Relaxed surfaces of Pd3Au7 (P-6)

Miller indices refer to the conventional cell with roughly a = 7.5 Å, c = 23.7 Å. A slab's termination, or an adsorbate's site, needn't be the most stable one. Unless it was free, the lattice is the bulk crystal's, which may come from another functional.

A (0001) slab (49 Au and 21 Pd atoms), relaxed in r2SCAN with the first 35 atoms held:
70
Lattice="7.5382 0 0 -3.7691 6.5283 0 0 0 35.6789" pbc="T T F"
Au 3.234 0.622 5.843
Au 5.383 2.49 5.843
Au 2.69 3.416 5.843
Au 0 4.352 5.837
Au 0.54 1.553 5.893
Au -2.694 5.285 5.893
Au 2.155 6.22 5.893
Pd 0 0 8.306
Au -0.547 2.798 8.348
Au 1.62 4.655 8.348
Au -1.073 5.604 8.348
Au 4.854 0.939 8.353
Au 2.155 1.855 8.353
Au 4.298 3.734 8.353
Pd 3.236 0.621 10.703
Au 0.544 1.56 10.706
Pd 5.383 2.492 10.703
Pd 2.689 3.416 10.703
Pd 0 4.352 10.7
Au -2.69 5.277 10.706
Au 2.146 6.22 10.706
Pd 0 0 13.066
Au 4.852 0.943 13.07
Au 2.16 1.854 13.07
Au -0.552 2.803 13.068
Au 4.295 3.731 13.07
Au 1.618 4.648 13.068
Au -1.065 5.605 13.068
Pd 3.234 0.62 15.432
Au 0.544 1.563 15.434
Pd 5.385 2.491 15.432
Pd 2.689 3.418 15.432
Pd 0 4.352 15.432
Au -2.687 5.275 15.434
Au 2.143 6.218 15.434
Pd 0 0 17.797
Au 4.851 0.943 17.797
Au 2.16 1.856 17.797
Au -0.552 2.802 17.796
Au 4.296 3.73 17.797
Au 1.618 4.649 17.796
Au -1.066 5.605 17.796
Pd 3.235 0.62 20.16
Au 0.544 1.565 20.159
Pd 5.384 2.491 20.16
Pd 2.689 3.417 20.16
Pd 0 4.352 20.16
Au -2.686 5.275 20.159
Au 2.142 6.217 20.159
Pd 0 0 22.515
Au 4.851 0.944 22.523
Au 2.161 1.856 22.523
Au -0.555 2.804 22.524
Au 4.295 3.729 22.523
Au 1.618 4.646 22.524
Au -1.063 5.606 22.524
Pd 3.235 0.619 24.886
Au 0.543 1.565 24.871
Pd 5.385 2.492 24.886
Pd 2.687 3.417 24.886
Pd 0 4.352 24.893
Au -2.685 5.275 24.871
Au 2.142 6.216 24.871
Pd 0 0 27.177
Au 4.853 0.934 27.256
Au 2.152 1.858 27.256
Au -0.55 2.794 27.26
Au 4.302 3.736 27.256
Au 1.625 4.655 27.26
Au -1.075 5.608 27.26

A (0001) slab with O added as an adsorbate (49 Au, 1 O and 21 Pd atoms), relaxed in r2SCAN with the first 35 atoms held:
71
Lattice="7.5382 0 0 -3.7691 6.5283 0 0 0 35.6789" pbc="T T F"
Au 3.234 0.622 5.843
Au 5.383 2.49 5.843
Au 2.69 3.416 5.843
Au 0 4.352 5.837
Au 0.54 1.553 5.893
Au -2.694 5.285 5.893
Au 2.155 6.22 5.893
Pd 0 0 8.306
Au -0.547 2.798 8.348
Au 1.62 4.655 8.348
Au -1.073 5.604 8.348
Au 4.854 0.939 8.353
Au 2.155 1.855 8.353
Au 4.298 3.734 8.353
Pd 3.236 0.621 10.703
Au 0.544 1.56 10.706
Pd 5.383 2.492 10.703
Pd 2.689 3.416 10.703
Pd 0 4.352 10.7
Au -2.69 5.277 10.706
Au 2.146 6.22 10.706
Pd 0 0 13.066
Au 4.852 0.943 13.07
Au 2.16 1.854 13.07
Au -0.552 2.803 13.068
Au 4.295 3.731 13.07
Au 1.618 4.648 13.068
Au -1.065 5.605 13.068
Pd 3.234 0.62 15.432
Au 0.544 1.563 15.434
Pd 5.385 2.491 15.432
Pd 2.689 3.418 15.432
Pd 0 4.352 15.432
Au -2.687 5.275 15.434
Au 2.143 6.218 15.434
Pd 0.002 0 17.797
Au 4.855 0.944 17.794
Au 2.164 1.857 17.795
Au -0.549 2.805 17.795
Au 4.299 3.729 17.795
Au 1.622 4.649 17.796
Au -1.062 5.604 17.795
Pd 3.238 0.621 20.152
Au 0.548 1.568 20.154
Pd 5.388 2.493 20.157
Pd 2.694 3.417 20.158
Pd 0.006 4.357 20.159
Au -2.681 5.277 20.155
Au 2.147 6.216 20.156
Au 4.859 0.942 22.509
Au 2.169 1.853 22.515
Au -0.548 2.81 22.518
Au 4.295 3.732 22.516
Au 1.622 4.64 22.533
Au -1.052 5.605 22.519
Pd 3.77 6.526 22.509
Pd 3.238 0.622 24.875
Au 0.568 1.559 24.86
Pd 5.392 2.491 24.854
Pd 2.692 3.41 24.895
Pd 0.007 4.366 24.909
Au -2.665 5.29 24.864
Au 2.163 6.218 24.871
Au 4.835 0.941 27.208
Au -0.546 2.753 27.204
Au 4.316 3.742 27.2
Au 1.625 4.667 27.237
Pd 3.697 6.52 27.219
Au 2.207 1.965 27.302
Au -0.999 5.488 27.323
O 1.527 0.289 28.419

A (0001) slab with O added as an adsorbate (49 Au, 1 O and 21 Pd atoms), relaxed in r2SCAN with the first 35 atoms held:
71
Lattice="7.5382 0 0 -3.7691 6.5283 0 0 0 35.6789" pbc="T T F"
Au 4.853 0.935 5.92
Au 2.152 1.858 5.92
Au -0.55 2.794 5.916
Au 4.302 3.736 5.92
Au 1.625 4.655 5.916
Au -1.074 5.608 5.916
Pd 0 0 5.999
Pd 3.235 0.619 8.292
Au 0.544 1.566 8.303
Pd 5.385 2.492 8.292
Pd 2.688 3.417 8.292
Pd 0 4.352 8.283
Au -2.685 5.274 8.303
Au 2.141 6.216 8.303
Pd 0 0 10.651
Au 4.852 0.943 10.655
Au 2.16 1.854 10.655
Au -0.552 2.803 10.653
Au 4.295 3.731 10.655
Au 1.618 4.648 10.653
Au -1.065 5.605 10.653
Pd 3.234 0.62 13.017
Au 0.544 1.563 13.019
Pd 5.385 2.491 13.017
Pd 2.689 3.418 13.017
Pd 0 4.352 13.017
Au -2.687 5.275 13.019
Au 2.143 6.218 13.019
Pd 0 0 15.382
Au 4.851 0.943 15.382
Au 2.161 1.855 15.382
Au -0.552 2.803 15.382
Au 4.296 3.729 15.382
Au 1.618 4.649 15.382
Au -1.066 5.605 15.382
Pd 3.234 0.619 17.743
Au 0.544 1.564 17.745
Pd 5.386 2.491 17.743
Pd 2.688 3.419 17.743
Pd 0 4.352 17.746
Au -2.687 5.275 17.745
Au 2.143 6.217 17.745
Pd 0 0 20.108
Au 4.854 0.945 20.103
Au 2.161 1.852 20.103
Au -0.554 2.807 20.107
Au 4.293 3.731 20.103
Au 1.615 4.645 20.107
Au -1.061 5.605 20.107
Pd 3.238 0.616 22.461
Au 0.534 1.566 22.462
Pd 5.385 2.496 22.461
Pd 2.684 3.416 22.461
Pd 0 4.352 22.501
Au -2.68 5.283 22.462
Au 2.146 6.208 22.462
Pd 0 0 24.827
Au 4.841 0.947 24.808
Au 2.169 1.863 24.808
Au -0.569 2.791 24.835
Au 4.298 3.719 24.808
Au 1.637 4.641 24.835
Au -1.068 5.626 24.835
Au 0.584 1.538 27.198
Au -2.729 5.254 27.198
Au 2.145 6.265 27.198
Au 0 4.352 27.262
Au 3.143 0.465 27.409
Au 5.564 2.489 27.409
Au 2.601 3.574 27.409
O 3.769 2.176 28.463

A (0001) slab with O2H added as an adsorbate (49 Au, 1 H, 2 O and 21 Pd atoms), relaxed in r2SCAN with the first 35 atoms held:
73
Lattice="7.5382 0 0 -3.7691 6.5283 0 0 0 35.6789" pbc="T T F"
Au 3.234 0.622 5.843
Au 5.383 2.49 5.843
Au 2.69 3.416 5.843
Au 0 4.352 5.837
Au 0.54 1.553 5.893
Au -2.694 5.285 5.893
Au 2.155 6.22 5.893
Pd 0 0 8.306
Au -0.547 2.798 8.348
Au 1.62 4.655 8.348
Au -1.073 5.604 8.348
Au 4.854 0.939 8.353
Au 2.155 1.855 8.353
Au 4.298 3.734 8.353
Pd 3.236 0.621 10.703
Au 0.544 1.56 10.706
Pd 5.383 2.492 10.703
Pd 2.689 3.416 10.703
Pd 0 4.352 10.7
Au -2.69 5.277 10.706
Au 2.146 6.22 10.706
Pd 0 0 13.066
Au 4.852 0.943 13.07
Au 2.16 1.854 13.07
Au -0.552 2.803 13.068
Au 4.295 3.731 13.07
Au 1.618 4.648 13.068
Au -1.065 5.605 13.068
Pd 3.234 0.62 15.432
Au 0.544 1.563 15.434
Pd 5.385 2.491 15.432
Pd 2.689 3.418 15.432
Pd 0 4.352 15.432
Au -2.687 5.275 15.434
Au 2.143 6.218 15.434
Au 4.851 0.941 17.798
Au 2.161 1.855 17.798
Au -0.55 2.801 17.797
Au 4.297 3.727 17.797
Au 1.618 4.648 17.797
Au -1.067 5.603 17.797
Pd -3.769 6.527 17.796
Pd 3.234 0.616 20.159
Au 0.545 1.56 20.16
Pd 5.386 2.487 20.157
Pd 2.691 3.417 20.157
Pd 0.001 4.349 20.157
Au -2.687 5.272 20.16
Au 2.144 6.215 20.16
Au 4.851 0.939 22.521
Au 2.161 1.848 22.521
Au -0.554 2.799 22.521
Au 4.295 3.726 22.521
Au 1.619 4.639 22.52
Au -1.06 5.601 22.521
Pd 3.769 6.524 22.527
Pd 3.239 0.616 24.88
Au 0.54 1.542 24.89
Pd 5.383 2.489 24.869
Pd 2.685 3.408 24.875
Pd 0.005 4.348 24.872
Au -2.691 5.282 24.885
Au 2.161 6.213 24.886
Au 4.854 0.937 27.248
Au 2.168 1.866 27.246
Au -0.554 2.811 27.229
Au 4.305 3.724 27.243
Au 1.617 4.648 27.249
Au -1.057 5.601 27.237
Pd 3.766 6.519 27.308
O -3.695 6.467 29.3
O 0.952 0.937 29.791
H 0.341 1.662 30.002

A (0001) slab with O2H added as an adsorbate (49 Au, 1 H, 2 O and 21 Pd atoms), relaxed in r2SCAN with the first 35 atoms held:
73
Lattice="7.5382 0 0 -3.7691 6.5283 0 0 0 35.6789" pbc="T T F"
Au 3.234 0.622 5.843
Au 5.383 2.49 5.843
Au 2.69 3.416 5.843
Au 0 4.352 5.837
Au 0.54 1.553 5.893
Au -2.694 5.285 5.893
Au 2.155 6.22 5.893
Pd 0 0 8.306
Au -0.547 2.798 8.348
Au 1.62 4.655 8.348
Au -1.073 5.604 8.348
Au 4.854 0.939 8.353
Au 2.155 1.855 8.353
Au 4.298 3.734 8.353
Pd 3.236 0.621 10.703
Au 0.544 1.56 10.706
Pd 5.383 2.492 10.703
Pd 2.689 3.416 10.703
Pd 0 4.352 10.7
Au -2.69 5.277 10.706
Au 2.146 6.22 10.706
Pd 0 0 13.066
Au 4.852 0.943 13.07
Au 2.16 1.854 13.07
Au -0.552 2.803 13.068
Au 4.295 3.731 13.07
Au 1.618 4.648 13.068
Au -1.065 5.605 13.068
Pd 3.234 0.62 15.432
Au 0.544 1.563 15.434
Pd 5.385 2.491 15.432
Pd 2.689 3.418 15.432
Pd 0 4.352 15.432
Au -2.687 5.275 15.434
Au 2.143 6.218 15.434
Pd 0.003 0 17.797
Au 4.854 0.944 17.796
Au 2.165 1.856 17.795
Au -0.547 2.802 17.796
Au 4.3 3.73 17.796
Au 1.622 4.649 17.797
Au -1.062 5.603 17.795
Pd 3.239 0.618 20.154
Au 0.551 1.565 20.157
Pd 5.39 2.492 20.157
Pd 2.696 3.42 20.157
Pd 0.009 4.352 20.157
Au -2.679 5.275 20.158
Au 2.148 6.217 20.156
Pd 0.012 0.002 22.511
Au 4.866 0.942 22.512
Au 2.175 1.856 22.516
Au -0.541 2.811 22.52
Au 4.298 3.73 22.523
Au 1.626 4.643 22.532
Au -1.052 5.605 22.517
Pd 3.248 0.623 24.868
Au 0.562 1.564 24.872
Pd 5.397 2.497 24.856
Pd 2.68 3.394 24.901
Pd -0.008 4.383 24.909
Au -2.672 5.29 24.87
Au 2.177 6.216 24.863
Au 4.866 0.949 27.208
Au -0.548 2.791 27.223
Au 4.323 3.732 27.215
Pd 3.706 6.507 27.19
Au 2.179 1.906 27.258
Au 1.632 4.65 27.254
Au -1.02 5.572 27.264
O 2.108 0.391 29.071
O 0.683 0.183 29.324
H -3.076 5.85 29.768
